Relaxed structures from a DFT study of the gas-phase abstraction Ni(EtCp)2 + H → Ni(cyclo[C(CHCH3)CHCHCHCH])(EtCp) + H2

They can include metastable forms and fragments. Learned potentials proposed many of the starting structures.

A free molecule (14 C, 17 H and 1 Ni atoms, doublet), relaxed in ωB97X-D3(BJ):
32
pbc="F F F"
Ni 0.023 -0.878 -0.574
C -2.19 2.143 0.211
H -3.084 1.996 -0.415
H -2.31 3.103 0.739
H -1.316 2.223 -0.454
C -2.008 0.995 1.201
H -1.164 1.218 1.873
H -2.902 0.911 1.845
C -1.756 -0.337 0.543
C -1.122 -1.466 1.152
H -0.722 -1.491 2.167
C -1.093 -2.54 0.215
H -0.675 -3.532 0.387
C -1.689 -2.078 -0.991
H -1.825 -2.656 -1.905
C -2.098 -0.72 -0.785
H -2.585 -0.087 -1.526
C 2.543 -2.074 0.389
H 2.188 -1.772 1.385
H 2.256 -3.124 0.23
H 3.646 -2.024 0.391
C 1.977 -1.191 -0.695
H 2.181 -1.516 -1.724
C 1.71 0.187 -0.527
C 1.695 0.978 0.712
H 1.813 0.569 1.716
C 1.496 2.284 0.375
H 1.417 3.121 1.072
C 1.38 2.394 -1.075
H 1.214 3.324 -1.621
C 1.505 1.152 -1.625
H 1.494 0.89 -2.685

The reactants' complex (14 C, 19 H and 1 Ni atoms, doublet), relaxed in ωB97X-D3(BJ):
34
pbc="F F F"
Ni -0.62 0.656 0.74
C 2.013 -1.66 1.111
H 2.577 -2.346 1.762
H 0.951 -1.948 1.144
H 2.37 -1.814 0.08
C 2.187 -0.208 1.551
H 1.836 -0.093 2.589
H 3.263 0.044 1.56
C 1.47 0.801 0.681
C 0.854 2.024 1.149
H 0.797 2.326 2.196
C 0.761 2.919 0.028
H 0.315 3.915 0.055
C 1.29 2.277 -1.1
H 1.304 2.68 -2.115
C 1.712 0.989 -0.724
H 2.16 0.245 -1.386
C -0.296 -2.249 -1.911
H 0.607 -1.688 -1.627
H -0.663 -1.837 -2.864
H -0.008 -3.297 -2.091
C -1.358 -2.156 -0.819
H -2.265 -2.699 -1.142
H -1.011 -2.67 0.092
C -1.754 -0.747 -0.463
C -1.561 0.429 -1.238
H -1.021 0.488 -2.182
C -2.161 1.531 -0.563
H -2.152 2.565 -0.906
C -2.714 1.061 0.651
H -3.226 1.655 1.406
C -2.436 -0.346 0.73
H -2.742 -1.013 1.536
H -0.476 0.166 2.072
